Relaxed surfaces of Ti3MoGa2 (Cmmm)

Miller indices refer to the conventional cell with roughly a = 4.3 Å, b = 13.0 Å, c = 3.4 Å. A slab's termination, or an adsorbate's site, needn't be the most stable one. Unless it was free, the lattice is the bulk crystal's, which may come from another functional.

A (100) slab (8 Ga, 4 Mo and 12 Ti atoms), relaxed in RPBE:
24
Lattice="3.4169 0 0 0 13.0966 0 0 0 21.2242" pbc="T T F"
Ga 1.708 2.215 7.275
Ti 0 4.464 7.342
Ti 0 8.632 7.342
Ga 1.708 10.882 7.275
Ti 0 0 7.436
Mo 1.708 6.548 7.466
Mo 1.708 0 9.452
Ti 0 2.189 9.527
Ga 1.708 4.457 9.507
Ga 1.708 8.64 9.507
Ti 0 10.907 9.527
Ti 0 6.548 9.558
Ti 0 0 11.666
Ga 1.708 2.092 11.717
Ti 0 4.359 11.697
Ti 0 8.737 11.697
Ga 1.708 11.005 11.717
Mo 1.708 6.548 11.772
Mo 1.708 0 13.758
Ti 0 6.548 13.788
Ti 0 2.084 13.882
Ga 1.708 4.334 13.949
Ga 1.708 8.763 13.949
Ti 0 11.012 13.882

A (100) slab with OH added as an adsorbate (16 Ga, 1 H, 8 Mo, 1 O and 24 Ti atoms), relaxed in RPBE with the first 24 atoms held:
50
Lattice="6.8338 0 0 0 13.0966 0 0 0 21.2242" pbc="T T F"
Ga 1.708 2.215 6.025
Ga 5.125 2.215 6.025
Ga 1.708 10.882 6.025
Ga 5.125 10.882 6.025
Ti 0 4.464 6.092
Ti 3.417 4.464 6.092
Ti 0 8.632 6.092
Ti 3.417 8.632 6.092
Ti 0 0 6.186
Ti 3.417 0 6.186
Mo 1.708 6.548 6.216
Mo 5.125 6.548 6.216
Mo 1.708 0 8.202
Mo 5.125 0 8.202
Ti 0 2.189 8.277
Ti 3.417 2.189 8.277
Ga 1.708 4.457 8.257
Ga 5.125 4.457 8.257
Ti 0 6.548 8.308
Ti 3.417 6.548 8.308
Ga 1.708 8.64 8.257
Ga 5.125 8.64 8.257
Ti 0 10.907 8.277
Ti 3.417 10.907 8.277
Ti 3.432 0.004 10.441
Ti 6.819 0.004 10.441
Ti 3.421 4.362 10.441
Ti 6.83 4.362 10.442
Ti -0.001 8.732 10.438
Ti 3.418 8.733 10.439
Ga 1.708 11.025 10.449
Ga 1.708 2.097 10.513
Ga 5.125 2.107 10.521
Mo 1.709 6.548 10.504
Mo 5.125 6.542 10.513
Ga 5.126 10.993 10.482
Mo 5.126 0.04 12.483
Mo 1.708 12.964 12.497
Ga 1.71 4.488 12.597
Ti 3.454 6.575 12.551
Ti 6.798 6.572 12.551
Ti 0.05 10.949 12.619
Ti 3.367 10.948 12.62
Ga 5.124 4.326 12.699
Ga 1.708 8.714 12.668
Ga 5.127 8.764 12.722
Ti 3.431 2.082 12.757
Ti 6.817 2.084 12.758
O 1.708 1.554 13.945
H 1.704 1.329 14.891
